Relaxed structures: amorphous Al0.6Hf0.4O1.03N0.44 on 4H-SiC

The learned potential PET-MAD made the insulator by melting and quenching. DFT then relaxed each cell, the stacks only partly.

A periodic stack with two interfaces, and hydrogen caps where the channel is cut (Al27C120H24Hf18N23O54Si120), relaxed in r2SCAN:
386
Lattice="9.2284 5.328 0 -9.2284 5.328 0 0 0 45.4472" pbc="T T T"
Si -6.162 5.316 0.011
Si -0.061 5.341 0.02
Si 1.529 7.951 0.049
Si -1.551 7.978 0.067
Si 1.51 2.658 0.313
C -0.024 1.77 0.642
C 3.091 1.794 0.568
C -4.642 4.423 0.603
C -1.587 4.446 0.588
C 1.51 4.444 0.605
C 4.615 4.454 0.61
C -3.097 7.086 0.617
C 6.135 7.104 0.551
C -1.533 9.764 0.641
C 1.532 9.757 0.608
C -0.014 7.101 0.666
C 3.048 7.083 0.678
Si -0.011 1.773 2.54
Si -4.615 4.43 2.49
Si -1.557 4.442 2.484
Si 1.531 4.445 2.54
Si 4.623 4.447 2.499
Si -6.141 7.106 2.531
Si -3.079 7.097 2.499
Si -0.005 7.104 2.535
Si 3.077 7.103 2.525
Si 6.145 7.105 2.471
Si -1.536 9.766 2.514
Si 1.537 9.759 2.506
C -1.538 0.888 3.142
C 1.538 0.888 3.142
C -6.152 3.552 3.142
C -3.076 3.552 3.142
C 0 3.552 3.142
C 3.076 3.552 3.142
C 6.152 3.552 3.142
C -4.614 6.216 3.142
C -1.538 6.216 3.142
C 1.538 6.216 3.142
C 4.614 6.216 3.142
C 0 8.88 3.142
Si -1.538 0.888 5.036
Si 1.538 0.888 5.036
Si -6.152 3.552 5.036
Si -3.076 3.552 5.036
Si 0 3.552 5.036
Si 3.076 3.552 5.036
Si 6.152 3.552 5.036
Si -4.614 6.216 5.036
Si -1.538 6.216 5.036
Si 1.538 6.216 5.036
Si 4.614 6.216 5.036
Si 0 8.88 5.036
C -3.076 1.776 5.666
C 0 1.776 5.666
C 3.076 1.776 5.666
C -7.69 4.44 5.666
C -4.614 4.44 5.666
C -1.538 4.44 5.666
C 1.538 4.44 5.666
C 4.614 4.44 5.666
C 7.69 4.44 5.666
C -3.076 7.104 5.666
C 0 7.104 5.666
C 3.076 7.104 5.666
Si -3.076 1.776 7.554
Si 0 1.776 7.554
Si 3.076 1.776 7.554
Si -7.69 4.44 7.554
Si -4.614 4.44 7.554
Si -1.538 4.44 7.554
Si 1.538 4.44 7.554
Si 4.614 4.44 7.554
Si 7.69 4.44 7.554
Si -3.076 7.104 7.554
Si 0 7.104 7.554
Si 3.076 7.104 7.554
C 0 0 8.178
C -4.614 2.664 8.178
C -1.538 2.664 8.178
C 1.538 2.664 8.178
C 4.614 2.664 8.178
C -6.152 5.328 8.178
C -3.076 5.328 8.178
C 0 5.328 8.178
C 3.076 5.328 8.178
C 6.152 5.328 8.178
C -1.538 7.992 8.178
C 1.538 7.992 8.178
Si 0 0 10.071
Si -4.614 2.664 10.071
Si -1.538 2.664 10.071
Si 1.538 2.664 10.071
Si 4.614 2.664 10.071
Si -6.152 5.328 10.071
Si -3.076 5.328 10.071
Si 0 5.328 10.071
Si 3.076 5.328 10.071
Si 6.152 5.328 10.071
Si -1.538 7.992 10.071
Si 1.538 7.992 10.071
C -3.076 1.776 10.702
C 0 1.776 10.702
C 3.076 1.776 10.702
C -7.69 4.44 10.702
C -4.614 4.44 10.702
C -1.538 4.44 10.702
C 1.538 4.44 10.702
C 4.614 4.44 10.702
C 7.69 4.44 10.702
C -3.076 7.104 10.702
C 0 7.104 10.702
C 3.076 7.104 10.702
H -3.076 1.776 11.772
H 0 1.776 11.772
H 3.076 1.776 11.772
H -7.69 4.44 11.772
H -4.614 4.44 11.772
H -1.538 4.44 11.772
H 1.538 4.44 11.772
H 4.614 4.44 11.772
H 7.69 4.44 11.772
H -3.076 7.104 11.772
H 0 7.104 11.772
H 3.076 7.104 11.772
H -3.076 1.776 15.632
H 0 1.776 15.632
H 3.076 1.776 15.632
H -7.69 4.44 15.632
H -4.614 4.44 15.632
H -1.538 4.44 15.632
H 1.538 4.44 15.632
H 4.614 4.44 15.632
H 7.69 4.44 15.632
H -3.076 7.104 15.632
H 0 7.104 15.632
H 3.076 7.104 15.632
C -3.076 1.776 16.702
C 0 1.776 16.702
C 3.076 1.776 16.702
C -7.69 4.44 16.702
C -4.614 4.44 16.702
C -1.538 4.44 16.702
C 1.538 4.44 16.702
C 4.614 4.44 16.702
C 7.69 4.44 16.702
C -3.076 7.104 16.702
C 0 7.104 16.702
C 3.076 7.104 16.702
Si 0 0 17.333
Si -4.614 2.664 17.333
Si -1.538 2.664 17.333
Si 1.538 2.664 17.333
Si 4.614 2.664 17.333
Si -6.152 5.328 17.333
Si -3.076 5.328 17.333
Si 0 5.328 17.333
Si 3.076 5.328 17.333
Si 6.152 5.328 17.333
Si -1.538 7.992 17.333
Si 1.538 7.992 17.333
C 0 0 19.227
C -4.614 2.664 19.227
C -1.538 2.664 19.227
C 1.538 2.664 19.227
C 4.614 2.664 19.227
C -6.152 5.328 19.227
C -3.076 5.328 19.227
C 0 5.328 19.227
C 3.076 5.328 19.227
C 6.152 5.328 19.227
C -1.538 7.992 19.227
C 1.538 7.992 19.227
Si -3.076 1.776 19.85
Si 0 1.776 19.85
Si 3.076 1.776 19.85
Si -7.69 4.44 19.85
Si -4.614 4.44 19.85
Si -1.538 4.44 19.85
Si 1.538 4.44 19.85
Si 4.614 4.44 19.85
Si 7.69 4.44 19.85
Si -3.076 7.104 19.85
Si 0 7.104 19.85
Si 3.076 7.104 19.85
C -3.076 1.776 21.738
C 0 1.776 21.738
C 3.076 1.776 21.738
C -7.69 4.44 21.738
C -4.614 4.44 21.738
C -1.538 4.44 21.738
C 1.538 4.44 21.738
C 4.614 4.44 21.738
C 7.69 4.44 21.738
C -3.076 7.104 21.738
C 0 7.104 21.738
C 3.076 7.104 21.738
Si -1.538 0.888 22.369
Si 1.538 0.888 22.369
Si -6.152 3.552 22.369
Si -3.076 3.552 22.369
Si 0 3.552 22.369
Si 3.076 3.552 22.369
Si 6.152 3.552 22.369
Si -4.614 6.216 22.369
Si -1.538 6.216 22.369
Si 1.538 6.216 22.369
Si 4.614 6.216 22.369
Si 0 8.88 22.369
C -1.538 0.888 24.262
C 1.538 0.888 24.262
C -6.152 3.552 24.262
C -3.076 3.552 24.262
C 0 3.552 24.262
C 3.076 3.552 24.262
C 6.152 3.552 24.262
C -4.614 6.216 24.262
C -1.538 6.216 24.262
C 1.538 6.216 24.262
C 4.614 6.216 24.262
C 0 8.88 24.262
Si -0.003 1.766 24.875
Si 3.077 1.777 24.882
Si -4.606 4.442 24.882
Si -1.532 4.436 24.881
Si 1.544 4.437 24.903
Si 4.622 4.446 24.902
Si -3.077 7.11 24.922
Si 0.003 7.108 24.9
Si 3.077 7.107 24.883
Si 6.154 7.098 24.906
Si -1.54 9.764 24.91
Si 1.541 9.763 24.885
C 0 1.734 26.744
C -1.5 4.423 26.746
C 3.073 1.786 26.768
C -7.66 4.435 26.777
C 1.562 4.433 26.836
C -4.582 4.453 26.764
C 4.631 4.462 26.794
C -3.084 7.123 26.83
C 0.026 7.111 26.781
C 3.094 7.122 26.763
C 6.162 7.096 26.815
C -1.527 9.756 26.798
Si -1.508 2.639 27.406
Si 1.506 2.624 27.372
Si -4.594 2.685 27.357
Si 4.59 2.699 27.41
Si -6.118 5.338 27.351
Si -3.013 5.332 27.423
Si 0.008 5.34 27.357
Si 3.109 5.365 27.41
Si 1.572 8.001 27.435
Si 0.022 10.608 27.373
Si 6.186 5.309 27.499
Si -1.521 7.985 27.506
O 1.356 2.415 29.016
O 4.314 2.874 29.049
O -6.045 5.374 29.005
O -0.082 5.414 29.03
N -1.372 2.583 29.13
O -4.67 2.734 29.053
N -2.865 5.176 29.097
O 3.199 5.587 29.054
O 0.128 10.56 29.06
N 6.24 5.251 29.233
N -1.345 7.991 29.179
N 1.648 7.997 29.199
Al 0.126 7.088 29.835
Al -1.368 4.32 29.858
Al 0.009 1.486 30.012
Al 3.199 7.226 29.99
Hf -4.402 4.629 30.235
Al -1.714 9.405 30.313
Al 1.374 9.593 30.341
Hf 2.901 1.932 30.36
Hf -2.793 1.671 30.489
Hf 4.545 4.515 30.475
N -7.803 6.025 31.213
O -2.867 3.653 31.27
O -6.279 3.795 31.262
O -0.255 4.027 31.286
N -4.901 6.221 31.35
N 4.382 6.498 31.266
O -0.104 8.75 31.286
N -1.235 0.903 31.404
O 0.849 6.369 31.436
N 2.93 3.637 31.48
N 6.149 3.728 31.603
Al -6.267 5.277 32.45
Hf 1.459 4.585 32.452
Al -0.212 7.351 32.508
Al 0.173 0.795 32.745
Hf -3.543 7.179 32.744
N -1.751 6.18 32.867
Hf -1.401 4.04 32.962
Al 4.133 6.684 33.082
Al 6.48 4.581 33.248
O 0.345 2.502 33.399
O 2.613 5.849 33.601
O -7.573 5.292 33.691
O -4.91 5.633 33.7
O 5.616 6.038 33.771
O 8.145 5.1 33.858
O -2.791 3.196 34.089
O 3.586 8.125 34.059
N 0.34 7.686 34.21
N -3.266 8.449 34.253
N 0.018 4.717 34.411
Al 2.097 7.218 34.722
Hf -4.286 4.222 34.943
Al -0.375 9.219 34.934
Hf -1.093 6.289 35.239
Al 0.562 3.034 35.291
Al -7.189 5.484 35.439
Hf -2.594 1.522 35.526
O 1.981 1.864 35.719
O -0.843 2.209 35.951
Al 5.984 3.551 36.009
O -3.013 5.589 35.982
O 0.774 9.82 36.087
O -1.442 8.374 36.196
O -5.717 4.844 36.298
O -3.932 2.742 36.449
O 6.156 5.215 36.43
N 2.331 7.051 36.534
O 1.69 3.983 36.809
O -4.606 7.994 36.776
O -0.178 6.231 36.984
Al 2.816 2.647 37.111
Al 1.45 5.628 37.341
Hf -4.233 6.076 37.647
Hf 3.65 8.079 37.679
Hf 0.181 8.497 37.71
O -0.627 10.145 38.482
N -6.061 6.853 38.599
O 2.033 8.991 38.65
O -4.679 4.446 38.764
O 1.682 5.755 39.115
O 4.317 6.806 39.093
O -3.388 7.006 39.256
N -0.527 7.728 39.432
Hf -6.366 5.139 39.809
Al -5.001 7.74 39.956
O 3.814 4.051 40.086
Al 3.244 5.682 40.178
Al 0.587 6.532 40.335
Al -1.985 7.12 40.349
Hf -0.787 9.797 40.366
Hf 5.835 7.172 40.537
O -8.167 5.327 40.852
O -2.955 3.632 41.168
N 7.389 6.084 41.164
O -5.171 6.482 41.216
O -2.539 8.547 41.314
N -0.914 5.981 41.419
O 2.041 6.505 41.432
O -5.914 4.121 41.629
O 4.47 6.321 41.597
O 0.145 8.48 41.835
Al -4.876 5.317 42.546
Hf -1.801 4.401 42.556
Hf 1.454 9.746 42.624
Al 3.242 6.764 42.799
Al -1.443 0.959 42.942
Al -0.211 7.058 42.879
Al -2.959 8.813 42.981
N -3.313 5.269 43.59
N 0.026 0.099 43.707
N -1.446 2.655 43.663
O 4.863 2.811 43.777
O 6.4 5.168 43.754
O -6.197 5.377 43.816
O 2.993 5.385 43.845
O -0.181 5.499 43.845
O -1.549 7.949 43.843
O 1.439 7.853 43.822
O 4.245 7.887 43.796
Si -3.153 5.319 45.314
Si -1.55 2.687 45.351
Si 4.66 2.708 45.384
Si -9.225 5.325 45.392
Si 3.073 5.335 45.435
Si 6.172 5.316 45.429
Si 4.54 7.965 45.381

A periodic stack with two interfaces, and hydrogen caps where the channel is cut (Al27C120H24Hf18N23O54Si120), relaxed in r2SCAN:
386
Lattice="9.2284 5.328 0 -9.2284 5.328 0 0 0 45.5391" pbc="T T T"
Si 1.565 2.662 0.004
Si -3.049 5.314 0.043
Si -1.534 8.021 0.044
Si 1.554 8.012 0.056
C -3.039 1.754 0.582
C 0.035 1.755 0.596
C -7.662 4.447 0.63
C -4.58 4.414 0.607
C -1.508 4.436 0.593
C 1.534 4.45 0.603
C 4.607 4.422 0.605
C 7.708 4.457 0.644
C -6.159 7.081 0.638
C -3.075 7.096 0.633
C 0.008 7.103 0.629
C 3.094 7.116 0.629
Si 0.008 1.767 2.498
Si -7.685 4.445 2.512
Si -4.608 4.432 2.506
Si -1.528 4.441 2.502
Si 1.533 4.445 2.501
Si 4.611 4.435 2.5
Si 7.693 4.446 2.517
Si -6.155 7.099 2.515
Si -3.079 7.104 2.517
Si 0 7.097 2.514
Si 3.081 7.106 2.512
Si 6.161 7.098 2.493
C -1.538 0.888 3.142
C 1.538 0.888 3.142
C -6.152 3.552 3.142
C -3.076 3.552 3.142
C 0 3.552 3.142
C 3.076 3.552 3.142
C 6.152 3.552 3.142
C -4.614 6.216 3.142
C -1.538 6.216 3.142
C 1.538 6.216 3.142
C 4.614 6.216 3.142
C 0 8.88 3.142
Si -1.538 0.888 5.036
Si 1.538 0.888 5.036
Si -6.152 3.552 5.036
Si -3.076 3.552 5.036
Si 0 3.552 5.036
Si 3.076 3.552 5.036
Si 6.152 3.552 5.036
Si -4.614 6.216 5.036
Si -1.538 6.216 5.036
Si 1.538 6.216 5.036
Si 4.614 6.216 5.036
Si 0 8.88 5.036
C -3.076 1.776 5.666
C 0 1.776 5.666
C 3.076 1.776 5.666
C -7.69 4.44 5.666
C -4.614 4.44 5.666
C -1.538 4.44 5.666
C 1.538 4.44 5.666
C 4.614 4.44 5.666
C 7.69 4.44 5.666
C -3.076 7.104 5.666
C 0 7.104 5.666
C 3.076 7.104 5.666
Si -3.076 1.776 7.554
Si 0 1.776 7.554
Si 3.076 1.776 7.554
Si -7.69 4.44 7.554
Si -4.614 4.44 7.554
Si -1.538 4.44 7.554
Si 1.538 4.44 7.554
Si 4.614 4.44 7.554
Si 7.69 4.44 7.554
Si -3.076 7.104 7.554
Si 0 7.104 7.554
Si 3.076 7.104 7.554
C 0 0 8.178
C -4.614 2.664 8.178
C -1.538 2.664 8.178
C 1.538 2.664 8.178
C 4.614 2.664 8.178
C -6.152 5.328 8.178
C -3.076 5.328 8.178
C 0 5.328 8.178
C 3.076 5.328 8.178
C 6.152 5.328 8.178
C -1.538 7.992 8.178
C 1.538 7.992 8.178
Si 0 0 10.071
Si -4.614 2.664 10.071
Si -1.538 2.664 10.071
Si 1.538 2.664 10.071
Si 4.614 2.664 10.071
Si -6.152 5.328 10.071
Si -3.076 5.328 10.071
Si 0 5.328 10.071
Si 3.076 5.328 10.071
Si 6.152 5.328 10.071
Si -1.538 7.992 10.071
Si 1.538 7.992 10.071
C -3.076 1.776 10.702
C 0 1.776 10.702
C 3.076 1.776 10.702
C -7.69 4.44 10.702
C -4.614 4.44 10.702
C -1.538 4.44 10.702
C 1.538 4.44 10.702
C 4.614 4.44 10.702
C 7.69 4.44 10.702
C -3.076 7.104 10.702
C 0 7.104 10.702
C 3.076 7.104 10.702
H -3.076 1.776 11.772
H 0 1.776 11.772
H 3.076 1.776 11.772
H -7.69 4.44 11.772
H -4.614 4.44 11.772
H -1.538 4.44 11.772
H 1.538 4.44 11.772
H 4.614 4.44 11.772
H 7.69 4.44 11.772
H -3.076 7.104 11.772
H 0 7.104 11.772
H 3.076 7.104 11.772
H -3.076 1.776 15.632
H 0 1.776 15.632
H 3.076 1.776 15.632
H -7.69 4.44 15.632
H -4.614 4.44 15.632
H -1.538 4.44 15.632
H 1.538 4.44 15.632
H 4.614 4.44 15.632
H 7.69 4.44 15.632
H -3.076 7.104 15.632
H 0 7.104 15.632
H 3.076 7.104 15.632
C -3.076 1.776 16.702
C 0 1.776 16.702
C 3.076 1.776 16.702
C -7.69 4.44 16.702
C -4.614 4.44 16.702
C -1.538 4.44 16.702
C 1.538 4.44 16.702
C 4.614 4.44 16.702
C 7.69 4.44 16.702
C -3.076 7.104 16.702
C 0 7.104 16.702
C 3.076 7.104 16.702
Si 0 0 17.333
Si -4.614 2.664 17.333
Si -1.538 2.664 17.333
Si 1.538 2.664 17.333
Si 4.614 2.664 17.333
Si -6.152 5.328 17.333
Si -3.076 5.328 17.333
Si 0 5.328 17.333
Si 3.076 5.328 17.333
Si 6.152 5.328 17.333
Si -1.538 7.992 17.333
Si 1.538 7.992 17.333
C 0 0 19.227
C -4.614 2.664 19.227
C -1.538 2.664 19.227
C 1.538 2.664 19.227
C 4.614 2.664 19.227
C -6.152 5.328 19.227
C -3.076 5.328 19.227
C 0 5.328 19.227
C 3.076 5.328 19.227
C 6.152 5.328 19.227
C -1.538 7.992 19.227
C 1.538 7.992 19.227
Si -3.076 1.776 19.85
Si 0 1.776 19.85
Si 3.076 1.776 19.85
Si -7.69 4.44 19.85
Si -4.614 4.44 19.85
Si -1.538 4.44 19.85
Si 1.538 4.44 19.85
Si 4.614 4.44 19.85
Si 7.69 4.44 19.85
Si -3.076 7.104 19.85
Si 0 7.104 19.85
Si 3.076 7.104 19.85
C -3.076 1.776 21.738
C 0 1.776 21.738
C 3.076 1.776 21.738
C -7.69 4.44 21.738
C -4.614 4.44 21.738
C -1.538 4.44 21.738
C 1.538 4.44 21.738
C 4.614 4.44 21.738
C 7.69 4.44 21.738
C -3.076 7.104 21.738
C 0 7.104 21.738
C 3.076 7.104 21.738
Si -1.538 0.888 22.369
Si 1.538 0.888 22.369
Si -6.152 3.552 22.369
Si -3.076 3.552 22.369
Si 0 3.552 22.369
Si 3.076 3.552 22.369
Si 6.152 3.552 22.369
Si -4.614 6.216 22.369
Si -1.538 6.216 22.369
Si 1.538 6.216 22.369
Si 4.614 6.216 22.369
Si 0 8.88 22.369
C -1.538 0.888 24.262
C 1.538 0.888 24.262
C -6.152 3.552 24.262
C -3.076 3.552 24.262
C 0 3.552 24.262
C 3.076 3.552 24.262
C 6.152 3.552 24.262
C -4.614 6.216 24.262
C -1.538 6.216 24.262
C 1.538 6.216 24.262
C 4.614 6.216 24.262
C 0 8.88 24.262
Si -0.008 1.779 24.874
Si -4.609 4.442 24.899
Si -1.539 4.448 24.9
Si 1.53 4.446 24.908
Si 4.606 4.438 24.905
Si 7.682 4.438 24.879
Si -6.158 7.1 24.889
Si -3.074 7.106 24.925
Si -0.002 7.101 24.89
Si 3.084 7.097 24.889
Si 6.145 7.105 24.876
Si 1.539 9.765 24.887
C 6.131 7.108 26.737
C -0.035 1.788 26.781
C 3.041 1.761 26.784
C 1.497 4.449 26.822
C 4.582 4.426 26.805
C 7.659 4.448 26.759
C -4.608 4.455 26.783
C -1.544 4.466 26.814
C -0.012 7.11 26.766
C 3.087 7.092 26.756
C 1.521 9.765 26.798
C -3.075 7.117 26.883
Si -1.612 2.686 27.349
Si 9.186 5.322 27.316
Si 1.551 7.958 27.343
Si -4.612 2.668 27.434
Si 1.51 2.666 27.375
Si 4.565 2.653 27.421
Si -6.153 5.304 27.419
Si 6.118 5.343 27.396
Si -3.074 5.321 27.456
Si 3.042 5.328 27.458
Si -0.026 5.376 27.487
Si -1.503 8.035 27.452
O -0.173 0.117 28.998
O -1.604 2.684 29.019
O 6.031 5.415 29.008
O 1.657 7.877 28.97
O 1.368 2.578 29.061
N -4.563 2.693 29.132
O -6.061 5.186 29.067
O -4.9 7.826 29.061
O -1.286 8.176 29.073
O -2.993 5.265 29.156
N 2.924 5.285 29.19
O -0.04 5.59 29.151
Al -0.18 1.8 29.596
Al 1.478 6.396 30.15
Al 3.008 8.828 30.101
Al -0.412 9.322 30.12
Al -3.095 3.493 30.335
Hf 4.659 6.21 30.253
Hf 2.922 3.579 30.405
Hf -4.588 6.186 30.399
Al -1.32 6.058 30.619
O 1.267 9.412 30.818
O 2.897 7.205 31.04
O -4.663 4.361 31.053
O 4.715 4.251 31.214
O -2.871 7.052 31.196
O -0.392 1.831 31.279
O -1.503 4.343 31.286
O 0.102 6.955 31.297
O 1.402 4.325 31.434
O -6.104 7.091 31.447
O -3.364 2.014 31.459
N -1.297 9.572 31.76
Al 0.007 3.417 32.043
Al -3.01 8.755 31.968
Hf 0.689 8.7 32.637
Hf -0.89 0.641 33.021
O -6.946 4.775 33.029
Al -6.882 6.591 33.001
Al 5.239 7.346 33.144
N 0.76 2.187 33.455
O 5.597 3.445 33.694
O 4.014 6.147 33.663
O -4.255 3.564 33.751
O -5.376 6.446 34.017
Al -5.514 4.619 34.075
N 6.702 6.565 34.055
O 1.436 7.525 34.083
O -2.535 6.216 34.266
N -0.037 9.89 34.325
Al -3.862 7.242 34.659
Hf 5.125 5.086 34.985
Hf 1.853 5.714 34.952
N 0.164 4.549 35.197
Al 0.647 2.656 35.28
Al -1.622 5.278 35.368
Al -2.367 2.205 35.658
Hf 1.317 8.745 35.826
N -6.051 4.382 35.855
N 3.339 4.738 35.886
Al 8.36 5.192 35.911
O -2.676 3.945 36.044
N -0.71 1.686 36.228
O 6.722 4.521 36.225
O 5.276 6.998 36.377
N 1.97 2.048 36.549
N -4.391 7.518 36.451
Al -5.818 6.121 36.613
O 1.388 6.796 36.581
O -1.474 6.493 36.711
Hf -4.395 3.528 37.072
N -0.067 9.376 37.123
Hf 3.463 3.399 37.344
Hf -1.788 8.355 37.562
Hf -0.026 5.69 37.902
Hf 0.367 2.111 38.12
O -5.097 5.327 38.069
N -0.617 3.807 38.34
O 2.113 2.887 38.999
O 3.887 4.833 38.984
N 2.959 8.271 38.981
N -3.639 3.195 39.079
N -0.636 7.283 39.153
O 6.789 3.929 39.307
O 1.434 5.605 39.349
O -1.062 1.337 39.472
Al -1.84 3.126 39.612
Al -5.116 4.37 39.556
Hf 4.305 6.754 39.609
Al 2.46 4.295 40.013
Hf 1.395 7.476 40.02
Al 7.262 5.369 40.306
Al -1.738 7.992 40.505
O 5.892 6.342 40.909
O -5.245 5.21 41.039
O -1.215 3.664 41.166
N 3.029 6.681 41.307
O -1.243 9.548 41.492
O 1.91 3.825 41.627
N -2.761 7.09 41.736
O 0.45 7.639 41.828
O 4.63 4.198 41.944
Hf 4.679 6.209 42.649
Hf 0.002 3.562 42.665
Hf -4.535 5.997 42.665
Al 1.67 6.56 42.913
Al -3.226 8.714 42.92
Al 3.143 3.685 42.987
Al -0.156 8.973 42.992
Al -1.61 6.413 43.062
N -0.016 5.459 43.603
N 2.989 5.418 43.788
N -4.723 7.867 43.786
O -1.281 2.715 43.894
O 1.645 2.816 43.884
O 6.072 5.124 43.865
O -5.915 5.306 43.909
O -2.953 5.402 43.885
O 4.713 7.795 43.874
N -1.572 8.084 43.868
O 0.074 10.474 43.868
O 1.449 8.021 43.95
Si -1.487 2.645 45.512
Si -6.118 5.309 45.525
Si 6.166 5.287 45.533
Si 0.015 5.35 45.461
Si 3.071 5.352 45.522
Si -4.641 7.944 45.523
Si 4.649 7.963 45.501
Si 0.034 10.633 45.489
